Relaxed structures from a DFT study of an O vacancy in a stack of amorphous ZrO2 between TiN(001) electrodes with 5.2 more O per nm²

They can include metastable forms and reference structures, such as a clean host or a free molecule. Learned potentials proposed many of the starting structures, and made any amorphous part.

A periodic cell (N65O115Ti65Zr52), relaxed in HSE06:
297
Lattice="10.79 0 0 0 10.79 0 -0.3467 -0.4592 28.3002" pbc="T T T"
Ti 5.811 1.766 -0.003
Ti 3.352 3.486 0.037
Ti 6.678 8.395 0.018
Ti 4.162 9.99 0.048
N 7.882 2.178 0.122
N 1.269 3 0.131
N 2.931 5.555 0.099
Ti 5.023 5.981 0.096
N 0.423 7.219 0.058
N 6.205 10.464 0.06
N 10.258 0.555 0.247
N 3.748 1.371 0.177
N 5.448 3.833 0.166
N 9.587 4.641 0.168
N 7.086 6.326 0.171
N 4.56 7.994 0.195
N 8.738 8.825 0.153
N 2.077 9.653 0.168
N 5.822 1.762 2.131
N 3.331 3.438 2.146
N 0.853 5.09 2.133
N 9.16 6.751 2.136
N 6.657 8.411 2.149
N 4.155 10.068 2.144
N 8.29 0.1 2.171
Ti 10.418 0.476 2.196
N 1.659 0.939 2.155
Ti 3.695 1.321 2.2
Ti 7.934 2.227 2.224
N 9.98 2.591 2.169
Ti 1.231 2.956 2.227
Ti 5.463 3.808 2.231
N 7.502 4.246 2.167
Ti 9.552 4.689 2.188
Ti 2.894 5.519 2.243
N 5.001 5.918 2.181
Ti 7.132 6.284 2.236
Ti 0.391 7.219 2.191
N 2.49 7.58 2.154
Ti 4.581 8.028 2.236
Ti 8.739 8.806 2.2
N 0.005 9.245 2.182
Ti 2.074 9.692 2.207
Ti 6.21 10.511 2.226
Ti 4.178 10.027 4.247
Ti 8.325 0.086 4.304
N 10.396 0.522 4.29
N 3.758 1.347 4.31
Ti 5.849 1.732 4.267
N 7.895 2.17 4.286
Ti 9.962 2.559 4.311
N 1.268 3.009 4.302
Ti 3.354 3.475 4.295
N 5.421 3.84 4.305
Ti 7.473 4.239 4.327
N 9.569 4.659 4.295
Ti 0.9 5.072 4.295
N 2.923 5.496 4.309
Ti 4.946 5.936 4.282
N 7.075 6.333 4.315
Ti 9.178 6.766 4.262
N 0.434 7.157 4.297
Ti 2.49 7.522 4.305
N 4.581 7.987 4.327
Ti 6.679 8.424 4.262
N 8.739 8.811 4.299
Ti -0.003 9.255 4.342
N 2.087 9.643 4.326
N 6.242 10.465 4.304
Ti 1.662 0.954 4.357
Ti 7.923 2.211 6.349
N 8.317 0.099 6.405
Ti 10.443 0.485 6.373
Ti 3.759 1.298 6.441
N 5.841 1.764 6.421
N 9.992 2.575 6.446
Ti 1.267 2.975 6.378
Ti 5.416 3.799 6.369
Ti 9.565 4.711 6.414
N 0.858 5.073 6.445
Ti 2.916 5.512 6.373
N 5.003 5.904 6.441
Ti 7.124 6.288 6.394
N 9.14 6.739 6.438
Ti 0.361 7.141 6.412
Ti 4.652 8.018 6.425
N 6.661 8.395 6.432
Ti 8.671 8.741 6.378
N 0.024 9.218 6.444
Ti 2.183 9.664 6.416
N 4.183 10.046 6.428
Ti 6.166 10.495 6.395
N 1.693 0.918 6.475
N 3.338 3.42 6.458
N 7.492 4.235 6.451
N 2.51 7.567 6.459
N 10.387 0.508 8.407
N 9.573 4.625 8.399
N 4.604 7.967 8.412
N 8.733 8.831 8.398
N 6.232 10.499 8.408
Ti 8.334 0.124 8.549
N 3.808 1.34 8.458
N 7.919 2.163 8.455
N 5.412 3.822 8.451
N 2.929 5.498 8.482
N 7.11 6.28 8.495
N 0.387 7.127 8.476
Ti 1.663 0.913 8.625
N 1.26 2.981 8.566
Ti 7.523 4.177 8.599
Ti 2.533 7.522 8.639
Ti -0.046 9.23 8.55
N 2.133 9.643 8.588
Ti 9.968 2.54 8.657
Ti 3.392 3.446 8.671
Ti 0.838 5.077 8.693
Ti 4.983 5.879 8.695
Ti 5.819 1.805 8.769
Ti 9.036 6.789 8.983
Ti 6.72 8.399 8.986
Ti 4.409 9.963 9.063
O 8.197 0.143 10.402
O 7.832 7.791 10.427
O 5.641 9.096 10.389
O -0.026 9.268 10.419
O 1.475 0.89 10.462
O 7.59 3.992 10.464
O 0.888 4.903 10.524
O 5.133 5.956 10.534
O 2.647 7.717 10.494
O 5.989 1.96 10.58
O 9.961 2.54 10.596
O 3.289 3.28 10.558
O 9.27 5.985 10.63
O 3.799 10.509 10.811
Zr 1.944 9.64 11.09
Zr 1.334 2.908 11.222
Zr 8.118 2.015 11.435
Zr 7.237 5.727 11.484
Zr 9.073 9.429 11.731
Zr 3.837 6.72 12.057
Zr 4.653 2.827 12.215
Zr 10.544 5.773 12.191
Zr 5.31 9.941 12.276
O 9.187 0.487 12.539
O 10.01 7.756 12.546
O 7.245 9.185 12.511
O 6.154 4.16 12.621
O 2.463 1.986 12.701
O 3.695 8.659 12.68
O 1.736 6.649 12.761
O 5.981 6.791 12.823
O 5.846 1.045 12.898
O 0.775 4.077 12.921
O 3.645 4.754 12.87
O 1.04 9.929 12.854
O 8.651 5.274 12.994
O 8.361 2.573 13.467
O 3.834 -0.025 13.985
Zr 1.919 0.617 14.084
Zr 2.006 5.283 14.213
O 4.605 2.9 14.25
O 3.853 6.653 14.28
Zr 7.242 8.053 14.285
Zr 0.159 8.265 14.348
O 9.128 9.288 14.338
Zr 5.309 5.04 14.41
O 5.677 9.196 14.354
Zr 8.975 0.83 14.522
O 0.078 6.133 14.484
O 0.124 1.254 14.745
Zr 8.353 4.229 14.864
Zr 3.733 8.745 14.914
Zr 5.271 1.111 15.032
O 7.047 6.095 14.979
O 1.808 9.303 15.154
O 7.215 0.777 15.652
O 6.648 3.748 15.719
O 2.305 1.361 16.001
O 9.145 2.54 16.004
O 2.08 6.278 16.051
O 0.798 3.933 16.153
O -0.194 7.877 16.349
O 4.47 4.981 16.384
O 7.2 8.312 16.415
O 4.503 10.375 16.411
O 9.052 5.435 16.456
O 4.378 7.825 16.633
Zr 0.401 1.996 16.709
O 4.756 2.109 16.733
O 9.672 0.071 16.765
Zr 0.249 5.712 16.847
Zr 8.191 1.257 17.5
Zr 7.992 6.841 17.519
Zr 5.607 3.703 17.627
Zr 3.424 6.257 17.599
Zr 5.609 9.072 17.724
Zr 3.324 0.954 17.809
Zr 0.111 9.288 17.812
O 1.141 0.343 17.981
O 6.654 5.605 18.418
O 6.831 0.115 18.474
O 7.432 2.938 18.535
O 1.521 5.861 18.502
O 9.993 2.077 18.591
O 2.227 2.538 18.631
O 9.528 7.679 18.614
O 1.813 8.645 18.654
O 4.254 4.789 18.941
O 4.407 10.169 18.939
O 9.864 4.924 18.955
O 7.007 8.134 19.008
O 4.767 2.19 19.099
O 4.417 7.479 19.095
O 10.008 10.018 19.575
Zr 0.488 0.921 19.988
Zr 8.851 3.52 19.986
O 2.476 0.131 20.146
Zr 5.703 0.689 20.239
Zr 3.295 3.28 20.189
Zr 0.377 5.879 20.232
Zr 5.721 6.178 20.219
Zr 3.118 8.888 20.203
Zr 8.598 8.663 20.315
O 9.514 1.802 21.105
O 2.071 4.864 21.128
O 1.59 7.431 21.086
O 7.231 10.178 21.116
O 1.606 2.325 21.212
O 7.586 4.763 21.166
O 9.727 7.112 21.207
O 6.859 1.95 21.355
O 7.054 7.381 21.424
O 4.197 1.953 21.509
O 10.284 4.456 21.474
O 4.815 4.743 21.456
O 4.736 10.137 21.464
O 4.45 7.407 21.586
O 0.641 -0.046 21.831
Zr 2.763 0.556 22.216
O 2.623 9.297 22.285
O 9.205 9.433 22.294
Zr 8.382 0.739 22.413
Zr 2.98 6.193 22.438
Zr 5.958 8.848 22.45
Zr 0.54 8.759 22.498
Zr 6.051 3.441 22.616
Zr 0.844 3.468 22.726
Zr 8.471 6.136 22.702
O 7.716 2.418 23.634
O 6.87 5.066 23.746
O 1.887 7.391 23.688
O 2.007 1.806 23.753
O 1.944 4.736 23.796
O 10.022 7.581 23.808
O 6.861 10.123 23.847
O 10.384 2.58 23.948
O 7.439 7.55 23.914
O 4.788 2.962 24.005
O 9.575 5.102 24.128
O 4.126 5.911 24.12
O 3.867 -0.02 24.156
O 9.392 0.191 24.21
O 4.927 8.359 24.225
O 1.104 9.848 24.253
Zr 8.741 9.132 24.6
Zr 2.851 8.944 24.671
Zr 0.383 0.935 25.014
Zr 8.723 3.424 25.007
Zr 5.849 6.48 24.978
Zr 3.722 1.787 25.181
Zr -0.262 6.507 25.559
Zr 2.817 5.209 25.68
Zr 5.761 9.922 25.695
O 9.949 8.389 26.155
O 5.287 1.054 26.337
O 2.009 1.151 26.251
O 9.729 2.141 26.346
O 0.709 4.815 26.337
O 2.064 7.101 26.286
O 7.757 10.145 26.327
O 3.184 3.375 26.401
O 7.261 3.734 26.372
O 8.843 6.049 26.449
O 6.249 7.96 26.405
O 3.817 9.442 26.423
O 4.715 5.632 26.482
O 0.359 -0.412 26.66
Ti -0.324 9.03 27.888
Ti 1.381 0.541 27.977
Ti 7.122 3.769 28.127
Ti 7.899 -0.375 28.196
Ti 9.605 2.126 28.208
Ti 0.535 4.57 28.218
Ti 8.805 6.317 28.269
Ti 2.099 7.122 28.275

A periodic cell (N65O115Ti65Zr52), relaxed in HSE06:
297
Lattice="10.79 0 0 0 10.79 0 -0.3467 -0.4592 28.3002" pbc="T T T"
Ti 5.843 1.759 0.028
Ti 3.332 3.475 0.037
Ti 9.163 6.772 0.014
N 10.409 0.483 0.14
N 7.935 2.152 0.131
N 2.949 5.531 0.142
Ti 5.054 5.941 0.076
N 0.444 7.237 0.095
Ti 2.495 7.565 0.113
Ti 6.694 8.358 0.086
N 6.247 10.441 0.102
N 3.761 1.338 0.231
N 1.303 2.997 0.157
N 5.481 3.81 0.173
N 9.618 4.614 0.179
N 7.102 6.287 0.198
N 4.589 7.964 0.249
N 8.769 8.791 0.19
Ti 4.184 9.965 0.167
N 2.139 9.6 0.281
N 8.346 0.078 2.174
Ti 10.467 0.44 2.196
N 1.694 0.913 2.18
Ti 3.719 1.327 2.237
N 5.859 1.741 2.158
Ti 7.979 2.197 2.223
N 10.019 2.556 2.157
Ti 1.262 2.927 2.244
N 3.359 3.414 2.166
Ti 5.493 3.798 2.244
N 7.535 4.215 2.181
Ti 9.583 4.664 2.211
N 0.876 5.071 2.161
N 5.03 5.883 2.202
N 9.183 6.723 2.173
Ti 0.408 7.2 2.234
N 2.523 7.548 2.195
N 6.691 8.38 2.194
Ti 8.777 8.785 2.231
N 0.04 9.218 2.232
N 4.196 10.042 2.219
Ti 2.924 5.466 2.272
Ti 7.154 6.25 2.262
Ti 4.633 7.97 2.287
Ti 2.098 9.676 2.278
Ti 6.258 10.486 2.258
Ti 8.353 0.081 4.323
N 10.428 0.496 4.297
N 3.788 1.324 4.342
Ti 5.889 1.704 4.292
N 7.928 2.146 4.301
Ti 9.987 2.541 4.318
N 1.296 2.986 4.323
Ti 3.383 3.45 4.319
N 5.449 3.813 4.326
Ti 7.505 4.198 4.347
N 9.596 4.631 4.314
Ti 0.922 5.055 4.325
N 2.952 5.469 4.341
Ti 4.979 5.911 4.317
N 7.103 6.303 4.343
Ti 9.205 6.724 4.288
N 0.458 7.13 4.335
Ti 2.519 7.495 4.332
Ti 6.704 8.405 4.291
N 8.768 8.788 4.328
Ti 4.215 10.004 4.293
N 6.276 10.443 4.332
Ti 1.691 0.924 4.383
N 4.612 7.962 4.367
Ti 0.027 9.22 4.373
N 2.118 9.616 4.374
N 8.344 0.077 6.421
Ti 10.465 0.465 6.39
N 5.869 1.743 6.443
Ti 7.948 2.186 6.369
Ti 1.296 2.946 6.401
Ti 5.441 3.786 6.396
Ti 9.588 4.683 6.435
Ti 2.945 5.475 6.404
Ti 7.144 6.264 6.426
Ti 0.385 7.12 6.439
Ti 8.696 8.71 6.404
Ti 6.194 10.468 6.418
N 1.718 0.896 6.498
Ti 3.784 1.288 6.465
N 10.015 2.552 6.453
N 3.364 3.4 6.481
N 7.519 4.21 6.473
N 0.881 5.046 6.471
N 5.03 5.876 6.471
N 9.165 6.71 6.461
N 2.534 7.538 6.486
Ti 4.68 7.978 6.455
N 6.687 8.367 6.465
N 0.046 9.194 6.469
Ti 2.208 9.649 6.45
N 4.21 10.022 6.467
N 10.407 0.491 8.416
N 9.595 4.601 8.424
N 4.622 7.934 8.441
N 8.755 8.804 8.418
N 6.256 10.48 8.42
N 3.829 1.327 8.481
N 7.944 2.138 8.481
N 5.435 3.803 8.481
N 2.954 5.475 8.512
N 7.129 6.25 8.52
N 0.403 7.1 8.506
Ti 8.353 0.104 8.569
Ti 1.684 0.903 8.631
N 1.283 2.959 8.577
Ti 7.542 4.15 8.635
Ti -0.034 9.204 8.57
N 2.15 9.623 8.611
Ti 9.989 2.521 8.703
Ti 3.418 3.424 8.713
Ti 0.859 5.051 8.712
Ti 2.553 7.495 8.668
Ti 5.837 1.778 8.782
Ti 5.006 5.862 8.751
Ti 9.062 6.745 9.024
Ti 6.754 8.368 9.001
Ti 4.438 9.933 9.069
O 8.189 0.094 10.409
O 7.862 7.751 10.445
O 5.673 9.077 10.386
O -0.024 9.289 10.422
O 1.497 0.88 10.472
O 7.6 3.96 10.495
O 0.913 4.87 10.546
O 2.637 7.7 10.52
O 5.994 1.923 10.592
O 9.981 2.517 10.606
O 3.307 3.275 10.584
O 5.152 5.964 10.597
O 9.279 5.924 10.664
O 3.821 10.476 10.815
Zr 1.946 9.647 11.065
Zr 1.361 2.883 11.26
Zr 8.102 1.97 11.435
Zr 7.264 5.693 11.545
Zr 9.066 9.391 11.762
Zr 3.778 6.67 12.095
Zr 10.583 5.731 12.212
Zr 4.664 2.748 12.272
Zr 5.336 9.914 12.275
O 10.114 7.727 12.45
O 9.215 0.478 12.506
O 7.229 9.116 12.505
O 2.533 1.95 12.696
O 6.163 4.128 12.651
O 3.761 8.601 12.703
O 1.773 6.579 12.774
O 1.068 9.915 12.847
O 5.929 0.984 12.895
O 0.802 4.043 12.953
O 3.666 4.679 12.962
O 6.11 6.694 12.992
O 8.68 5.265 13.056
O 8.358 2.552 13.436
O 3.874 -0.055 13.967
Zr 1.962 0.598 14.117
Zr 0.253 8.285 14.217
O 9.163 9.258 14.176
O 4.665 2.758 14.273
Zr 2.029 5.199 14.314
O 3.893 6.62 14.266
Zr 7.275 8.081 14.347
Zr 5.349 5.032 14.405
O 5.708 9.236 14.394
Zr 9.04 0.841 14.487
O 0.115 6.176 14.478
O 0.188 1.429 14.576
Zr 8.39 4.142 14.865
Zr 3.764 8.699 14.924
Zr 5.319 0.97 15.06
O 1.868 9.34 15.115
O 7.142 6.168 15.242
O 7.288 0.685 15.672
O 6.633 3.748 15.669
O 9.192 2.527 15.94
O 2.273 1.372 16.019
O 0.939 4.069 16.029
O 2.112 6.47 16.003
O 10.584 8.039 16.19
O 4.353 4.856 16.294
O 9.806 0.057 16.448
O 9.175 5.27 16.442
O 7.253 8.397 16.458
O 4.431 10.242 16.461
Zr 0.413 2.159 16.563
O 4.475 7.678 16.583
O 4.721 1.958 16.746
Zr 0.243 6.004 16.762
Zr 7.942 6.677 17.304
Zr 5.568 3.566 17.527
Zr 8.289 0.858 17.556
Zr 3.425 6.2 17.569
Zr -0.022 9.396 17.713
Zr 5.522 8.938 17.782
Zr 3.236 0.947 17.921
O 1.041 0.453 17.972
O 7.273 2.574 18.282
O 6.744 5.361 18.273
O 9.813 7.173 18.313
O 6.735 -0.159 18.431
O 1.514 5.917 18.43
O 9.853 2.012 18.488
O 2.073 2.667 18.7
O 1.604 8.771 18.733
O 4.319 4.734 18.858
O 6.993 7.808 18.942
O 9.238 9.967 18.909
O 4.357 10.119 19.011
O 4.372 7.418 19.084
O 4.633 2.102 19.157
O 9.767 4.777 19.235
Zr 0.609 1.447 19.846
Zr 8.523 3.386 19.754
O 2.454 0.438 20.041
Zr 0.137 6.283 20
Zr 5.873 0.678 20.086
Zr 5.925 6.095 20.058
Zr 3.277 3.562 20.235
Zr 2.959 9.034 20.174
Zr 8.227 8.793 20.36
O 7.619 1.379 20.823
O 6.95 4.27 20.793
O 9.977 7.92 20.9
O 9.914 2.66 21.09
O 1.88 4.978 21.09
O 1.628 7.503 21.095
O 6.58 9.624 21.105
O 7.415 6.921 21.253
O 0.004 0.234 21.412
O 1.691 2.516 21.35
O 4.56 5.183 21.456
O 4.586 0.072 21.587
O 4.306 2.552 21.645
O 4.235 7.919 21.733
O 10.109 5.403 21.78
O 2.236 9.763 21.945
Zr 2.817 0.912 22.18
Zr 9.077 1.078 22.334
Zr 2.918 6.371 22.373
Zr 0.43 8.872 22.358
O 8.933 9.685 22.403
Zr 0.518 3.942 22.489
Zr 5.837 3.675 22.637
Zr 5.275 9.4 22.758
Zr 8.458 6.283 22.896
O 7.618 2.617 23.282
O 10.347 2.485 23.632
O 6.736 5.247 23.638
O 1.897 7.775 23.64
O 9.931 7.573 23.714
O 1.642 5.02 23.788
O 2.075 1.848 23.875
O 7.389 7.639 24.042
O 3.822 -0.102 24.092
O 3.999 5.902 24.091
O 0.835 10.066 24.076
O 6.659 10.117 24.094
O 4.812 3.011 24.177
O 9.241 0.46 24.347
O 9.464 4.96 24.276
O 4.716 8.357 24.509
Zr 8.623 9.303 24.536
Zr 8.641 3.216 24.908
Zr 0.422 1.069 24.985
Zr 5.723 6.608 24.961
Zr 2.371 9.054 25.116
Zr 3.73 1.781 25.245
Zr 2.753 5.238 25.644
Zr 10.447 6.48 25.551
Zr 5.702 9.848 25.894
O 9.936 8.412 26.088
O 1.979 1.194 26.305
O 9.855 2.174 26.301
O 7.327 3.659 26.336
O 2.01 7.183 26.259
O 5.288 1.05 26.412
O 3.151 3.404 26.401
O 0.709 4.866 26.384
O 7.785 10.137 26.393
O 4.654 5.661 26.478
O 8.82 6.108 26.512
O 6.242 7.918 26.514
O 3.742 9.554 26.58
O 0.839 10.024 26.57
Ti -0.244 8.909 27.841
Ti 1.451 0.424 28.003
Ti 7.185 3.731 28.117
Ti 7.974 -0.411 28.209
Ti 9.7 2.123 28.21
Ti 0.544 4.58 28.249

A periodic cell (N65O116Ti65Zr52), relaxed in HSE06:
298
Lattice="10.79 0 0 0 10.79 0 -0.3467 -0.4592 28.3002" pbc="T T T"
Ti 5.818 1.697 0.022
Ti 6.683 8.305 0.048
N 10.377 0.426 0.138
N 7.917 2.091 0.133
N 2.921 5.471 0.139
Ti 5.016 5.891 0.052
N 0.441 7.179 0.131
Ti 2.46 7.508 0.131
N 6.236 10.393 0.131
N 3.753 1.274 0.248
N 1.285 2.947 0.158
N 5.445 3.762 0.173
N 9.6 4.569 0.18
N 7.087 6.249 0.17
N 8.741 8.734 0.171
Ti 4.181 9.909 0.186
N 4.573 7.904 0.27
N 2.116 9.541 0.283
N 8.324 0.025 2.181
Ti 10.444 0.389 2.18
N 1.67 0.861 2.178
Ti 3.69 1.29 2.245
N 5.838 1.691 2.171
Ti 7.965 2.143 2.223
N 9.996 2.505 2.153
Ti 1.24 2.87 2.236
N 3.336 3.363 2.158
Ti 5.461 3.761 2.24
N 7.513 4.165 2.173
Ti 9.567 4.622 2.203
N 0.855 5.02 2.166
N 5.009 5.83 2.189
N 9.165 6.675 2.162
Ti 0.378 7.147 2.236
N 2.5 7.495 2.192
N 6.675 8.329 2.191
Ti 8.752 8.731 2.21
N 0.016 9.169 2.239
N 4.177 9.987 2.235
Ti 2.894 5.397 2.269
Ti 7.143 6.213 2.25
Ti 4.63 7.899 2.286
Ti 2.07 9.635 2.281
Ti 6.245 10.426 2.268
Ti 8.326 0.041 4.324
N 10.402 0.448 4.305
N 3.763 1.274 4.34
Ti 5.874 1.648 4.296
N 7.907 2.097 4.301
Ti 9.957 2.497 4.306
N 1.27 2.942 4.318
Ti 3.359 3.402 4.319
N 5.422 3.764 4.312
Ti 7.483 4.142 4.33
N 9.573 4.585 4.308
Ti 0.89 5.022 4.325
N 2.926 5.423 4.331
Ti 4.953 5.867 4.31
N 7.08 6.254 4.325
Ti 9.187 6.672 4.298
N 0.432 7.087 4.334
Ti 2.489 7.456 4.333
Ti 6.687 8.366 4.295
N 8.743 8.741 4.33
Ti 4.195 9.954 4.304
N 6.255 10.394 4.34
Ti 1.665 0.869 4.384
N 4.59 7.916 4.362
Ti -0.003 9.161 4.375
N 2.091 9.569 4.373
N 8.318 0.031 6.432
Ti 10.429 0.424 6.423
Ti 3.747 1.247 6.441
N 5.84 1.697 6.443
Ti 7.943 2.126 6.37
N 9.988 2.509 6.432
Ti 1.253 2.89 6.393
Ti 5.418 3.739 6.374
Ti 9.563 4.628 6.428
Ti 2.914 5.427 6.391
N 5 5.827 6.439
Ti 7.121 6.221 6.41
Ti 0.356 7.092 6.431
Ti 8.668 8.68 6.428
Ti 2.177 9.62 6.445
Ti 6.177 10.422 6.424
N 1.684 0.855 6.503
N 3.331 3.355 6.47
N 7.496 4.155 6.454
N 0.852 5.007 6.465
N 9.142 6.667 6.464
N 2.509 7.499 6.479
Ti 4.658 7.932 6.451
N 6.663 8.323 6.469
N 0.016 9.157 6.485
N 4.186 9.981 6.466
N 10.365 0.458 8.433
N 5.403 3.758 8.448
N 9.567 4.559 8.421
N 4.606 7.892 8.434
N 6.236 10.452 8.441
N 3.786 1.289 8.481
N 7.921 2.088 8.462
N 2.918 5.442 8.48
N 7.087 6.164 8.451
N 0.386 7.074 8.512
N 8.725 8.764 8.452
Ti 1.693 0.868 8.639
N 1.252 2.926 8.569
Ti 7.511 4.092 8.617
Ti -0.065 9.148 8.608
N 2.129 9.589 8.617
Ti 8.296 0.088 8.671
Ti 3.367 3.371 8.689
Ti 0.846 5.037 8.71
Ti 4.982 5.787 8.704
Ti 2.533 7.478 8.677
Ti 5.784 1.751 8.766
Ti 9.976 2.509 8.819
Ti 9.03 6.661 9.006
Ti 6.71 8.278 9.007
Ti 4.427 9.91 9.095
O 7.708 7.545 10.384
O 5.669 9.018 10.403
O -0.029 9.289 10.446
O 8.138 0.11 10.489
O 1.517 0.859 10.469
O 7.611 3.903 10.466
O 0.937 4.883 10.539
O 5.062 5.845 10.486
O 2.652 7.699 10.516
O 5.859 1.942 10.581
O 10.044 2.536 10.621
O 3.267 3.27 10.554
O 9.337 5.93 10.633
O 3.86 10.463 10.82
Zr 1.978 9.652 11.07
Zr 1.335 2.893 11.271
Zr 7.277 5.641 11.535
Zr 7.813 2 11.694
Zr 9.168 9.52 11.903
Zr 3.876 6.673 12.08
Zr 4.589 2.776 12.236
Zr 10.605 5.755 12.215
Zr 5.47 9.871 12.301
O 10.121 7.746 12.477
O 7.351 8.998 12.525
O 9.194 0.611 12.585
O 6.21 4.014 12.557
O 2.562 1.961 12.685
O 5.884 6.584 12.721
O 3.853 8.625 12.711
O 6.193 0.989 12.822
O 1.081 9.946 12.829
O 0.87 4.089 12.944
O 3.674 4.681 12.922
O 1.78 6.716 12.871
O 8.739 5.202 12.968
O 8.322 2.631 13.579
O 4.055 0.01 13.918
Zr 0.438 8.267 14.146
Zr 2.08 0.621 14.168
O 9.287 9.345 14.178
O 4.747 2.785 14.254
Zr 2.073 5.253 14.326
O 3.935 6.62 14.273
Zr 5.38 5.041 14.372
O 5.869 9.203 14.423
O 0.094 6.153 14.478
Zr 7.506 8.124 14.527
Zr 9.12 0.939 14.595
O 0.295 1.417 14.667
O 7.165 6.137 14.805
Zr 8.418 4.278 14.919
Zr 3.914 8.718 14.916
Zr 5.42 1.063 15.116
O 2.03 9.409 15.056
O 7.348 0.814 15.741
O 6.677 3.894 15.783
O 2.457 1.487 15.967
O 9.307 2.653 15.98
O 1.035 4.199 16.002
O 2.136 6.619 15.968
O -0.089 8.136 16.077
O 4.383 4.973 16.261
O 9.712 0.052 16.489
O 9.121 5.486 16.493
O 4.571 10.319 16.458
Zr 0.565 2.321 16.615
O 4.587 7.767 16.601
O 7.38 8.198 16.593
Zr 0.254 6.155 16.706
O 4.864 2.034 16.805
Zr 3.423 6.342 17.535
Zr 5.508 3.73 17.623
Zr 0.037 9.458 17.632
Zr 8.392 1.069 17.658
O 1.124 0.416 17.787
Zr 5.674 9.057 17.815
Zr 3.323 1 17.885
Zr 8.09 6.595 17.884
O 9.983 7.446 18.271
O 10.011 2.212 18.41
O 1.427 5.946 18.413
O 6.929 -0.104 18.494
O 1.92 2.63 18.471
O 7.253 2.707 18.477
O 6.599 5.418 18.638
O 1.747 8.77 18.574
O 4.012 4.781 18.707
O 4.445 10.277 19.02
O 4.422 7.623 19.069
O 9.649 10.373 19.068
O 4.461 2.231 19.19
O 9.221 5.314 19.248
O 7.121 7.999 19.158
Zr 0.439 1.186 19.687
O 2.372 0.421 19.939
Zr 2.904 3.666 19.993
Zr 8.119 3.79 20.035
Zr 0.082 6.551 20.008
Zr 3.025 9.073 20.045
Zr 5.937 0.919 20.207
Zr 5.88 6.739 20.484
Zr 8.217 9.392 20.57
O 8.008 0.717 20.802
O 10.029 8.241 20.796
O 6.429 2.762 21.027
O 1.662 7.646 21.047
O 6.225 9.783 21.043
O 1.273 2.581 21.076
O 1.714 5.096 21.08
O 9.473 2.942 21.278
O 7.19 5.138 21.287
O 4.521 5.355 21.37
O 0.231 0.256 21.615
O 7.319 7.599 21.635
O 4.382 7.865 21.637
O 3.669 2.959 21.673
O 10.029 5.626 21.688
O 4.639 0.65 21.826
Zr 2.621 1.122 21.983
O 2.699 9.802 21.998
Zr 5.524 3.833 22.446
Zr 0.277 4.055 22.402
Zr 2.851 6.341 22.358
Zr 0.515 8.955 22.371
Zr 9.068 1.162 22.528
O 8.901 9.772 22.493
Zr 5.005 9.593 22.701
Zr 8.25 6.231 22.82
O 7.78 2.373 23.566
O 9.982 7.671 23.624
O 1.936 7.763 23.574
O 10.432 2.51 23.707
O 6.641 5.159 23.742
O 2.137 1.765 23.849
O 1.495 5.119 23.772
O 3.961 5.727 24.014
O 6.604 9.925 24.014
O 4.85 2.885 24.056
O 9.51 4.965 24.102
O 1.065 10.063 24.081
O 7.515 7.415 24.34
O 3.979 -0.2 24.408
O 9.455 0.29 24.445
O 4.624 8.249 24.433
Zr 8.589 9.209 24.526
Zr 0.485 1.038 24.993
Zr 8.684 3.301 24.985
Zr 5.678 6.555 24.957
Zr 2.478 8.995 25.083
Zr 3.79 1.767 25.179
Zr -0.278 6.469 25.353
Zr 2.699 5.186 25.588
Zr 5.628 9.828 25.82
O 9.951 8.316 26.082
O 1.952 7.111 26.195
O 2.023 1.163 26.348
O 9.85 2.161 26.338
O 5.291 1.023 26.45
O 3.154 3.376 26.372
O 7.275 3.645 26.383
O 0.684 4.809 26.353
O 7.732 10.102 26.369
O 4.585 5.641 26.468
O 8.956 5.955 26.469
O 6.151 7.904 26.521
O 3.743 9.415 26.647
O 0.811 10.006 26.581
Ti -0.243 8.867 27.801
Ti 1.454 0.381 27.988
Ti 7.146 3.684 28.132
Ti 7.935 -0.45 28.164
Ti 9.678 2.081 28.199
Ti 0.531 4.542 28.198
Ti 8.831 6.232 28.228
Ti 2.966 2.964 28.282
